Relaxed structures from a DFT study of CH3CH(CH3)OH adsorbed on Rh(111) precovered with 3.0 PF3 per nm²

They can include metastable forms and reference structures, such as a clean host or a free molecule. Learned potentials proposed many of the starting structures, and made any amorphous part.

A slab (F9P3Rh64), relaxed in rev-vdW-DF2 with the first 32 atoms held:
76
Lattice="10.7803 0 0 -5.3901 9.336 0 0 0 22.5" pbc="T T F"
Rh 0 1.556 6
Rh 2.695 1.556 6
Rh 5.39 1.556 6
Rh 8.085 1.556 6
Rh -1.347 3.89 6
Rh 1.347 3.89 6
Rh 4.043 3.89 6
Rh 6.738 3.89 6
Rh -2.695 6.224 6
Rh 0 6.224 6
Rh 2.695 6.224 6
Rh 5.39 6.224 6
Rh -4.043 8.558 6
Rh -1.348 8.558 6
Rh 1.348 8.558 6
Rh 4.043 8.558 6
Rh 1.347 0.778 8.2
Rh 4.043 0.778 8.2
Rh 6.738 0.778 8.2
Rh 9.433 0.778 8.2
Rh 0 3.112 8.2
Rh 2.695 3.112 8.2
Rh 5.39 3.112 8.2
Rh 8.085 3.112 8.2
Rh -1.347 5.446 8.2
Rh 1.347 5.446 8.2
Rh 4.043 5.446 8.2
Rh 6.738 5.446 8.2
Rh -2.695 7.78 8.2
Rh 0 7.78 8.2
Rh 2.695 7.78 8.2
Rh 5.39 7.78 8.2
Rh 0 0 10.361
Rh 2.691 0.004 10.381
Rh 5.381 0.001 10.36
Rh -1.343 2.343 10.362
Rh 1.348 2.339 10.38
Rh 4.028 2.339 10.379
Rh 6.722 2.343 10.363
Rh -2.7 4.676 10.36
Rh 0.002 4.678 10.379
Rh 2.691 4.67 10.359
Rh 5.38 4.678 10.379
Rh -1.354 7.005 10.382
Rh 1.34 6.997 10.378
Rh 4.038 6.997 10.38
Rh 6.732 7.005 10.381
Rh 2.69 9.328 10.362
Rh -0.03 1.562 12.528
Rh 5.402 1.56 12.525
Rh 8.077 1.561 12.521
Rh -1.368 3.882 12.524
Rh 1.337 3.898 12.528
Rh 4.031 3.894 12.525
Rh 6.74 3.877 12.527
Rh -2.703 6.224 12.527
Rh 2.687 6.229 12.528
Rh -4.06 8.566 12.524
Rh -1.353 8.568 12.527
Rh 1.344 8.579 12.526
Rh 4.022 8.582 12.525
Rh 2.686 1.56 12.706
Rh -0.008 6.23 12.704
Rh 5.384 6.227 12.706
P 2.674 1.563 14.843
P -0.017 6.238 14.842
P 5.378 6.231 14.843
F 1.983 0.376 15.619
F 4.04 1.564 15.629
F 1.983 2.753 15.617
F 4.689 5.043 15.62
F -0.708 5.056 15.622
F 1.354 6.235 15.623
F 6.749 6.229 15.624
F -0.699 7.432 15.616
F 4.693 7.419 15.621

A slab (F9P3Rh64), relaxed in rev-vdW-DF2 with the first 32 atoms held:
76
Lattice="10.7803 0 0 -5.3901 9.336 0 0 0 22.5" pbc="T T F"
Rh 0 1.556 6
Rh 2.695 1.556 6
Rh 5.39 1.556 6
Rh 8.085 1.556 6
Rh -1.347 3.89 6
Rh 1.347 3.89 6
Rh 4.043 3.89 6
Rh 6.738 3.89 6
Rh -2.695 6.224 6
Rh 0 6.224 6
Rh 2.695 6.224 6
Rh 5.39 6.224 6
Rh -4.043 8.558 6
Rh -1.348 8.558 6
Rh 1.348 8.558 6
Rh 4.043 8.558 6
Rh 1.347 0.778 8.2
Rh 4.043 0.778 8.2
Rh 6.738 0.778 8.2
Rh 9.433 0.778 8.2
Rh 0 3.112 8.2
Rh 2.695 3.112 8.2
Rh 5.39 3.112 8.2
Rh 8.085 3.112 8.2
Rh -1.347 5.446 8.2
Rh 1.347 5.446 8.2
Rh 4.043 5.446 8.2
Rh 6.738 5.446 8.2
Rh -2.695 7.78 8.2
Rh 0 7.78 8.2
Rh 2.695 7.78 8.2
Rh 5.39 7.78 8.2
Rh -0.005 0.007 10.36
Rh 2.696 0.009 10.378
Rh 5.386 0.003 10.359
Rh 8.074 0.01 10.379
Rh 1.341 2.338 10.382
Rh 4.035 2.327 10.379
Rh 6.733 2.331 10.38
Rh 9.427 2.335 10.381
Rh -2.695 4.668 10.361
Rh -0.005 4.672 10.381
Rh 2.686 4.669 10.36
Rh 5.385 4.66 10.362
Rh -4.038 7.01 10.362
Rh -1.346 7.008 10.38
Rh 1.334 7.006 10.379
Rh 4.027 7.011 10.363
Rh -0.011 1.556 12.527
Rh 5.378 1.561 12.528
Rh -1.363 3.901 12.524
Rh 1.344 3.897 12.527
Rh 4.04 3.912 12.524
Rh 6.718 3.913 12.528
Rh -2.726 6.23 12.525
Rh 2.707 6.228 12.527
Rh 5.382 6.229 12.521
Rh 4.045 8.545 12.525
Rh -4.063 8.55 12.526
Rh -1.356 8.563 12.528
Rh 1.338 8.565 12.525
Rh 2.686 1.56 12.704
Rh 8.077 1.561 12.706
Rh -0.006 6.228 12.706
P 2.674 1.564 14.842
P 8.066 1.571 14.843
P -0.015 6.231 14.843
F 3.33 0.36 15.623
F 8.741 0.383 15.629
F 1.299 1.595 15.616
F 6.69 1.583 15.616
F 3.384 2.736 15.621
F 8.756 2.759 15.619
F 0.647 5.03 15.624
F -1.387 6.258 15.619
F 0.693 7.407 15.621

A slab (F9P3Rh64), relaxed in rev-vdW-DF2 with the first 32 atoms held:
76
Lattice="10.7803 0 0 -5.3901 9.336 0 0 0 22.5" pbc="T T F"
Rh 0 1.556 6
Rh 2.695 1.556 6
Rh 5.39 1.556 6
Rh 8.085 1.556 6
Rh -1.347 3.89 6
Rh 1.347 3.89 6
Rh 4.043 3.89 6
Rh 6.738 3.89 6
Rh -2.695 6.224 6
Rh 0 6.224 6
Rh 2.695 6.224 6
Rh 5.39 6.224 6
Rh -4.043 8.558 6
Rh -1.348 8.558 6
Rh 1.348 8.558 6
Rh 4.043 8.558 6
Rh 1.347 0.778 8.2
Rh 4.043 0.778 8.2
Rh 6.738 0.778 8.2
Rh 9.433 0.778 8.2
Rh 0 3.112 8.2
Rh 2.695 3.112 8.2
Rh 5.39 3.112 8.2
Rh 8.085 3.112 8.2
Rh -1.347 5.446 8.2
Rh 1.347 5.446 8.2
Rh 4.043 5.446 8.2
Rh 6.738 5.446 8.2
Rh -2.695 7.78 8.2
Rh 0 7.78 8.2
Rh 2.695 7.78 8.2
Rh 5.39 7.78 8.2
Rh 5.391 0 10.361
Rh 8.08 0.004 10.381
Rh 10.771 0.001 10.36
Rh 1.332 2.344 10.363
Rh 4.047 2.342 10.362
Rh 6.739 2.34 10.38
Rh 9.419 2.338 10.379
Rh -0.011 4.678 10.379
Rh 2.69 4.676 10.359
Rh 5.391 4.677 10.379
Rh 8.081 4.67 10.359
Rh -1.352 6.999 10.38
Rh 1.342 7.003 10.381
Rh 4.037 7.006 10.382
Rh 6.73 6.995 10.379
Rh -2.701 9.328 10.362
Rh 0.012 1.56 12.527
Rh 2.687 1.56 12.521
Rh 5.359 1.562 12.525
Rh -1.357 3.898 12.525
Rh 1.35 3.877 12.525
Rh 4.023 3.882 12.526
Rh 6.729 3.895 12.528
Rh -2.707 6.229 12.528
Rh 2.684 6.224 12.527
Rh -4.046 8.58 12.524
Rh -1.367 8.581 12.528
Rh 1.332 8.569 12.524
Rh 4.039 8.565 12.527
Rh 8.08 1.56 12.706
Rh -0.008 6.229 12.706
Rh 5.381 6.228 12.704
P 8.074 1.562 14.843
P -0.018 6.237 14.843
P 5.369 6.233 14.842
F 8.703 0.343 15.623
F 6.705 1.629 15.622
F 8.818 2.717 15.62
F 0.68 5.061 15.628
F 6.067 5.054 15.624
F -1.394 6.221 15.617
F 3.994 6.216 15.616
F 0.648 7.437 15.621
F 6.037 7.43 15.621

A slab (F9P3Rh64), relaxed in rev-vdW-DF2 with the first 32 atoms held:
76
Lattice="10.7803 0 0 -5.3901 9.336 0 0 0 22.5" pbc="T T F"
Rh 0 1.556 6
Rh 2.695 1.556 6
Rh 5.39 1.556 6
Rh 8.085 1.556 6
Rh -1.347 3.89 6
Rh 1.347 3.89 6
Rh 4.043 3.89 6
Rh 6.738 3.89 6
Rh -2.695 6.224 6
Rh 0 6.224 6
Rh 2.695 6.224 6
Rh 5.39 6.224 6
Rh -4.043 8.558 6
Rh -1.348 8.558 6
Rh 1.348 8.558 6
Rh 4.043 8.558 6
Rh 1.347 0.778 8.2
Rh 4.043 0.778 8.2
Rh 6.738 0.778 8.2
Rh 9.433 0.778 8.2
Rh 0 3.112 8.2
Rh 2.695 3.112 8.2
Rh 5.39 3.112 8.2
Rh 8.085 3.112 8.2
Rh -1.347 5.446 8.2
Rh 1.347 5.446 8.2
Rh 4.043 5.446 8.2
Rh 6.738 5.446 8.2
Rh -2.695 7.78 8.2
Rh 0 7.78 8.2
Rh 2.695 7.78 8.2
Rh 5.39 7.78 8.2
Rh -0.005 0.007 10.36
Rh 2.695 0.009 10.378
Rh 5.386 0.003 10.359
Rh 8.074 0.01 10.379
Rh 1.341 2.338 10.382
Rh 4.035 2.328 10.379
Rh 6.733 2.331 10.38
Rh 9.427 2.335 10.381
Rh -2.695 4.668 10.361
Rh -0.005 4.672 10.381
Rh 2.686 4.669 10.36
Rh 5.385 4.66 10.362
Rh -4.038 7.01 10.362
Rh -1.346 7.008 10.38
Rh 1.334 7.006 10.379
Rh 4.027 7.011 10.363
Rh -0.011 1.556 12.527
Rh 5.378 1.561 12.528
Rh -1.363 3.901 12.524
Rh 1.344 3.897 12.527
Rh 4.04 3.912 12.524
Rh 6.718 3.913 12.528
Rh -2.726 6.23 12.525
Rh 2.707 6.228 12.527
Rh 5.382 6.229 12.521
Rh 4.045 8.545 12.525
Rh -4.063 8.55 12.526
Rh -1.356 8.563 12.528
Rh 1.338 8.566 12.525
Rh 2.686 1.56 12.704
Rh 8.077 1.561 12.706
Rh -0.006 6.228 12.706
P 2.673 1.564 14.842
P 8.068 1.57 14.843
P -0.013 6.231 14.843
F 3.345 0.369 15.623
F 8.739 0.379 15.628
F 1.298 1.576 15.616
F 6.693 1.586 15.617
F 3.367 2.745 15.622
F 8.762 2.756 15.619
F 0.652 5.032 15.624
F -1.384 6.256 15.621
F 0.693 7.409 15.62

A slab (C3F9H8OP3Rh64), relaxed in rev-vdW-DF2 with the first 32 atoms held:
88
Lattice="10.7803 0 0 -5.3901 9.336 0 0 0 25" pbc="T T F"
Rh 0 1.556 6
Rh 2.695 1.556 6
Rh 5.39 1.556 6
Rh 8.085 1.556 6
Rh -1.347 3.89 6
Rh 1.347 3.89 6
Rh 4.043 3.89 6
Rh 6.738 3.89 6
Rh -2.695 6.224 6
Rh 0 6.224 6
Rh 2.695 6.224 6
Rh 5.39 6.224 6
Rh -4.043 8.558 6
Rh -1.348 8.558 6
Rh 1.348 8.558 6
Rh 4.043 8.558 6
Rh 1.347 0.778 8.2
Rh 4.043 0.778 8.2
Rh 6.738 0.778 8.2
Rh 9.433 0.778 8.2
Rh 0 3.112 8.2
Rh 2.695 3.112 8.2
Rh 5.39 3.112 8.2
Rh 8.085 3.112 8.2
Rh -1.347 5.446 8.2
Rh 1.347 5.446 8.2
Rh 4.043 5.446 8.2
Rh 6.738 5.446 8.2
Rh -2.695 7.78 8.2
Rh 0 7.78 8.2
Rh 2.695 7.78 8.2
Rh 5.39 7.78 8.2
Rh 5.388 0.003 10.375
Rh 10.769 0.003 10.366
Rh 1.341 2.337 10.358
Rh 4.043 2.343 10.38
Rh 6.73 2.342 10.358
Rh 9.423 2.342 10.379
Rh -0.01 4.669 10.376
Rh 2.696 4.674 10.387
Rh 5.387 4.68 10.396
Rh 8.082 4.671 10.375
Rh -1.351 7.003 10.356
Rh 1.345 7.01 10.379
Rh 4.041 7.007 10.362
Rh 6.735 7.003 10.365
Rh -2.697 9.333 10.359
Rh 2.689 9.334 10.377
Rh 2.67 1.54 12.52
Rh -0.001 1.551 12.523
Rh 5.378 1.566 12.522
Rh 8.072 1.565 12.52
Rh 1.342 3.893 12.524
Rh 6.724 3.882 12.521
Rh -2.676 6.228 12.529
Rh -0.012 6.233 12.518
Rh 2.681 6.226 12.524
Rh -1.375 8.561 12.518
Rh 4.016 8.583 12.525
Rh 4.025 3.886 12.609
Rh 5.39 6.244 12.63
Rh -4.052 8.566 12.614
Rh -1.354 3.889 12.715
Rh 1.328 8.566 12.708
P 5.968 7.293 14.529
H 2.784 1.499 14.784
O 4.06 3.816 14.801
P -1.385 3.914 14.845
P 1.31 8.616 14.838
H 1.986 3.88 14.978
H 4.433 4.682 15.084
F -3.427 7.229 15.328
F 5.295 8.504 15.338
F 7.403 0.464 15.614
C 2.848 3.524 15.586
F 8.023 3.974 15.624
F -0.651 5.075 15.634
F 5.285 6.2 15.587
F -0.065 8.653 15.621
F -0.749 2.708 15.651
F 1.967 7.427 15.652
C 2.772 2.025 15.765
H 1.835 1.744 16.265
H 3.629 1.653 16.346
H 2.959 5.37 16.73
C 2.901 4.286 16.896
H 3.768 3.967 17.494
H 1.987 4.081 17.472

A slab (C3F9H8OP3Rh64), relaxed in rev-vdW-DF2 with the first 32 atoms held:
88
Lattice="10.7803 0 0 -5.3901 9.336 0 0 0 25" pbc="T T F"
Rh 0 1.556 6
Rh 2.695 1.556 6
Rh 5.39 1.556 6
Rh 8.085 1.556 6
Rh -1.347 3.89 6
Rh 1.347 3.89 6
Rh 4.043 3.89 6
Rh 6.738 3.89 6
Rh -2.695 6.224 6
Rh 0 6.224 6
Rh 2.695 6.224 6
Rh 5.39 6.224 6
Rh -4.043 8.558 6
Rh -1.348 8.558 6
Rh 1.348 8.558 6
Rh 4.043 8.558 6
Rh 1.347 0.778 8.2
Rh 4.043 0.778 8.2
Rh 6.738 0.778 8.2
Rh 9.433 0.778 8.2
Rh 0 3.112 8.2
Rh 2.695 3.112 8.2
Rh 5.39 3.112 8.2
Rh 8.085 3.112 8.2
Rh -1.347 5.446 8.2
Rh 1.347 5.446 8.2
Rh 4.043 5.446 8.2
Rh 6.738 5.446 8.2
Rh -2.695 7.78 8.2
Rh 0 7.78 8.2
Rh 2.695 7.78 8.2
Rh 5.39 7.78 8.2
Rh 8.079 0.002 10.38
Rh 10.774 0.003 10.383
Rh 1.341 2.336 10.361
Rh 4.038 2.34 10.385
Rh 6.736 2.334 10.357
Rh 9.429 2.337 10.38
Rh -2.696 4.673 10.374
Rh -0.014 4.67 10.382
Rh 2.69 4.671 10.383
Rh 5.392 4.675 10.367
Rh -4.038 7.011 10.366
Rh -1.351 7.005 10.358
Rh 1.338 7.009 10.375
Rh 4.036 7.008 10.352
Rh -2.705 9.333 10.383
Rh -0.006 9.334 10.379
Rh -0.005 1.565 12.53
Rh 2.684 1.567 12.528
Rh 5.379 1.567 12.521
Rh 8.069 1.561 12.522
Rh 1.345 3.896 12.524
Rh 6.723 3.892 12.517
Rh -2.703 6.233 12.524
Rh -0.014 6.229 12.525
Rh 2.692 6.228 12.52
Rh 5.374 6.229 12.501
Rh -1.357 8.561 12.53
Rh 4.033 8.559 12.527
Rh 4.043 3.894 12.598
Rh -1.359 3.895 12.714
Rh -4.053 8.557 12.712
Rh 1.339 8.56 12.71
P -1.508 3.873 14.839
O 4.263 4.07 14.799
P -4.154 8.428 14.834
P 1.323 8.544 14.839
H 4.651 4.968 14.875
H 2.811 1.942 15.075
H 2.217 4.367 15.07
F 5.966 7.165 15.545
F 5.998 0.368 15.643
F 8.771 2.573 15.59
F -2.447 4.906 15.588
F 0.666 7.33 15.619
F 2.69 8.563 15.642
F 0.454 0.192 15.662
C 3.072 3.997 15.67
F -0.218 4.117 15.729
F -2.824 8.445 15.691
C 2.884 2.536 16.005
H 3.733 2.152 16.589
H 1.953 2.391 16.571
H 3.448 5.94 16.566
C 3.287 4.894 16.872
H 4.153 4.556 17.462
H 2.395 4.869 17.513

A slab (C3F9H8OP3Rh64), relaxed in rev-vdW-DF2 with the first 32 atoms held:
88
Lattice="10.7803 0 0 -5.3901 9.336 0 0 0 25" pbc="T T F"
Rh 0 1.556 6
Rh 2.695 1.556 6
Rh 5.39 1.556 6
Rh 8.085 1.556 6
Rh -1.347 3.89 6
Rh 1.347 3.89 6
Rh 4.043 3.89 6
Rh 6.738 3.89 6
Rh -2.695 6.224 6
Rh 0 6.224 6
Rh 2.695 6.224 6
Rh 5.39 6.224 6
Rh -4.043 8.558 6
Rh -1.348 8.558 6
Rh 1.348 8.558 6
Rh 4.043 8.558 6
Rh 1.347 0.778 8.2
Rh 4.043 0.778 8.2
Rh 6.738 0.778 8.2
Rh 9.433 0.778 8.2
Rh 0 3.112 8.2
Rh 2.695 3.112 8.2
Rh 5.39 3.112 8.2
Rh 8.085 3.112 8.2
Rh -1.347 5.446 8.2
Rh 1.347 5.446 8.2
Rh 4.043 5.446 8.2
Rh 6.738 5.446 8.2
Rh -2.695 7.78 8.2
Rh 0 7.78 8.2
Rh 2.695 7.78 8.2
Rh 5.39 7.78 8.2
Rh 0 0.006 10.368
Rh 2.696 0 10.376
Rh 5.377 0.007 10.368
Rh 8.074 0.008 10.357
Rh -1.346 2.333 10.377
Rh 1.333 2.323 10.382
Rh 4.032 2.337 10.361
Rh 6.738 2.345 10.38
Rh -0.013 4.674 10.357
Rh 2.691 4.673 10.378
Rh 5.394 4.663 10.381
Rh 8.081 4.668 10.373
Rh -1.355 7.016 10.373
Rh 1.345 7.004 10.373
Rh 4.035 6.997 10.383
Rh 6.732 7.008 10.359
Rh 8.064 1.546 12.524
Rh 2.688 1.579 12.526
Rh 5.379 1.567 12.518
Rh -1.337 3.908 12.523
Rh 1.333 3.9 12.512
Rh 4.029 3.886 12.53
Rh -2.704 6.236 12.517
Rh -0.016 6.22 12.515
Rh 5.381 6.244 12.523
Rh -4.057 8.544 12.524
Rh 1.35 8.576 12.511
Rh 4.025 8.554 12.512
Rh 2.686 6.231 12.61
Rh -0.014 1.552 12.724
Rh 6.739 3.9 12.712
Rh -1.354 8.568 12.71
P -0.144 1.288 14.835
P 6.931 3.988 14.832
O 2.537 6.292 14.844
P -1.265 8.639 14.831
H 3.763 3.97 14.945
H 1.349 4.576 14.873
H 1.903 7.026 14.978
F 0.616 0.092 15.544
F 9.236 1.065 15.543
F 8.36 3.975 15.521
F 3.618 0.571 15.631
C 2.035 5.107 15.57
F 6.358 5.229 15.629
F 0.148 8.522 15.572
F 6.278 2.855 15.725
F -2.008 7.545 15.701
F 0.371 2.431 15.808
C 3.229 4.239 15.879
H 2.906 3.3 16.349
H 3.935 4.76 16.542
H 0.376 6.138 16.529
C 1.266 5.551 16.798
H 0.923 4.665 17.351
H 1.906 6.151 17.463

A slab (C3F9H8OP3Rh64), relaxed in rev-vdW-DF2 with the first 32 atoms held:
88
Lattice="10.7803 0 0 -5.3901 9.336 0 0 0 25" pbc="T T F"
Rh 0 1.556 6
Rh 2.695 1.556 6
Rh 5.39 1.556 6
Rh 8.085 1.556 6
Rh -1.347 3.89 6
Rh 1.347 3.89 6
Rh 4.043 3.89 6
Rh 6.738 3.89 6
Rh -2.695 6.224 6
Rh 0 6.224 6
Rh 2.695 6.224 6
Rh 5.39 6.224 6
Rh -4.043 8.558 6
Rh -1.348 8.558 6
Rh 1.348 8.558 6
Rh 4.043 8.558 6
Rh 1.347 0.778 8.2
Rh 4.043 0.778 8.2
Rh 6.738 0.778 8.2
Rh 9.433 0.778 8.2
Rh 0 3.112 8.2
Rh 2.695 3.112 8.2
Rh 5.39 3.112 8.2
Rh 8.085 3.112 8.2
Rh -1.347 5.446 8.2
Rh 1.347 5.446 8.2
Rh 4.043 5.446 8.2
Rh 6.738 5.446 8.2
Rh -2.695 7.78 8.2
Rh 0 7.78 8.2
Rh 2.695 7.78 8.2
Rh 5.39 7.78 8.2
Rh 2.691 0.003 10.358
Rh 5.384 0.003 10.381
Rh 8.082 0.009 10.363
Rh 10.771 0.001 10.387
Rh 1.345 2.329 10.361
Rh 4.036 2.331 10.363
Rh 6.745 2.329 10.368
Rh 9.419 2.33 10.364
Rh -0.008 4.676 10.357
Rh 2.689 4.679 10.385
Rh 5.391 4.677 10.362
Rh 8.078 4.671 10.384
Rh -1.346 7.005 10.359
Rh 1.343 7.002 10.377
Rh 4.032 7 10.391
Rh 6.725 7.003 10.358
Rh 2.685 1.581 12.509
Rh 8.08 1.564 12.51
Rh 1.325 3.886 12.523
Rh 4.055 3.877 12.53
Rh -0.008 6.216 12.5
Rh 5.375 6.221 12.511
Rh -0.005 1.577 12.6
Rh 5.372 1.575 12.604
Rh -1.338 3.89 12.601
Rh 6.719 3.892 12.6
Rh -2.705 6.248 12.593
Rh 2.684 6.224 12.621
Rh -4.03 8.556 12.597
Rh -1.373 8.552 12.597
Rh 1.349 8.569 12.583
Rh 4.028 8.563 12.591
P 5.498 0.021 14.431
P -2.682 4.652 14.444
P 0.014 0.005 14.452
H 4.127 4.085 14.717
O 2.52 6.19 14.811
H 1.614 4.303 14.883
H 1.789 6.81 15.03
F 4.258 0.541 15.317
F 1.173 0.718 15.313
F 9.601 0.652 15.31
F 6.599 0.774 15.32
F 8.124 3.311 15.322
F 6.914 5.326 15.304
F -1.514 5.369 15.3
F 0.231 7.968 15.312
F 5.433 7.981 15.307
C 2.283 4.923 15.53
C 3.619 4.24 15.699
H 3.488 3.245 16.149
H 4.302 4.845 16.312
H 0.616 5.716 16.677
C 1.585 5.223 16.841
H 1.394 4.279 17.373
H 2.217 5.861 17.476
